Relaxed surfaces of HfIn (Cmcm)

Miller indices refer to the conventional cell with roughly a = 3.3 Å, b = 11.9 Å, c = 4.5 Å. A slab's termination, or an adsorbate's site, needn't be the most stable one. Unless it was free, the lattice is the bulk crystal's, which may come from another functional.

A (111) slab (8 Hf and 8 In atoms), relaxed in r2SCAN:
16
Lattice="5.5555 0 0 0.9782 6.0948 0 0 0 23.684" pbc="T T F"
In 5.461 1.327 7.388
In 2.957 5.455 7.83
Hf 2.804 2.487 7.946
Hf 5.697 4.217 8.334
In 3.631 0.619 10.108
Hf 0.893 1.928 10.277
Hf 3.641 3.619 10.627
In 0.862 4.789 11.124
In 1.759 0.151 12.56
Hf 4.536 1.321 13.057
Hf 1.728 3.011 13.407
In 4.546 4.321 13.576
Hf 2.48 0.722 15.35
Hf 5.372 2.452 15.738
In 6.197 5.58 15.854
In 2.715 3.613 16.296

A (111) slab with F added as an adsorbate (1 F, 16 Hf and 16 In atoms), relaxed in r2SCAN with the first 16 atoms held:
33
Lattice="-4.5773 6.0948 0 -6.5336 -6.0948 0 0 0 23.684" pbc="T T F"
In -6.628 -4.768 6.138
In -5.649 1.327 6.138
In -9.132 -0.64 6.58
In -3.576 -0.64 6.58
Hf -8.307 2.487 6.696
Hf -2.751 2.487 6.696
Hf -6.392 -1.877 7.084
Hf -5.414 4.217 7.084
In -7.48 0.619 8.858
In -1.925 0.619 8.858
Hf -5.641 -4.166 9.027
Hf -4.663 1.928 9.027
Hf -8.448 -2.476 9.377
Hf -2.893 -2.476 9.377
In -5.671 -1.306 9.874
In -4.693 4.789 9.874
In -3.77 0.142 11.274
In -9.357 0.185 11.377
Hf -6.558 1.262 11.792
Hf -1.013 1.333 11.832
Hf -3.843 2.971 12.1
Hf -4.841 -3.055 12.224
In -2.022 -1.855 12.231
In -7.576 -1.783 12.335
Hf -3.117 0.762 14.068
Hf -8.62 0.833 14.255
In -5.02 5.46 14.343
Hf -5.762 2.404 14.446
Hf -6.729 -3.618 14.59
In -5.919 -0.528 14.578
In -3.625 -2.222 14.967
In -2.898 3.627 15.025
F -5.391 -4.62 15.812

A (111) slab with F added as an adsorbate (1 F, 16 Hf and 16 In atoms), relaxed in r2SCAN with the first 16 atoms held:
33
Lattice="-4.5773 6.0948 0 -6.5336 -6.0948 0 0 0 23.684" pbc="T T F"
In -6.628 -4.768 6.138
In -5.649 1.327 6.138
In -9.132 -0.64 6.58
In -3.576 -0.64 6.58
Hf -8.307 2.487 6.696
Hf -2.751 2.487 6.696
Hf -6.392 -1.877 7.084
Hf -5.414 4.217 7.084
In -7.48 0.619 8.858
In -1.925 0.619 8.858
Hf -5.641 -4.166 9.027
Hf -4.663 1.928 9.027
Hf -8.448 -2.476 9.377
Hf -2.893 -2.476 9.377
In -5.671 -1.306 9.874
In -4.693 4.789 9.874
In -9.365 0.152 11.311
In -3.809 0.179 11.352
Hf -6.607 1.37 11.775
Hf -1.028 1.36 11.78
Hf -4.777 -3.085 12.126
Hf -3.773 3.051 12.234
In -7.515 -1.75 12.286
In -1.965 -1.773 12.357
Hf -8.628 0.768 14.086
Hf -2.998 0.789 14.119
In -5.858 -0.492 14.421
Hf -6.701 -3.617 14.455
In -4.868 5.629 14.529
Hf -5.72 2.506 14.753
In -3.84 -2.434 15.03
In -9.203 -2.296 15.023
F -5.037 2.366 16.531
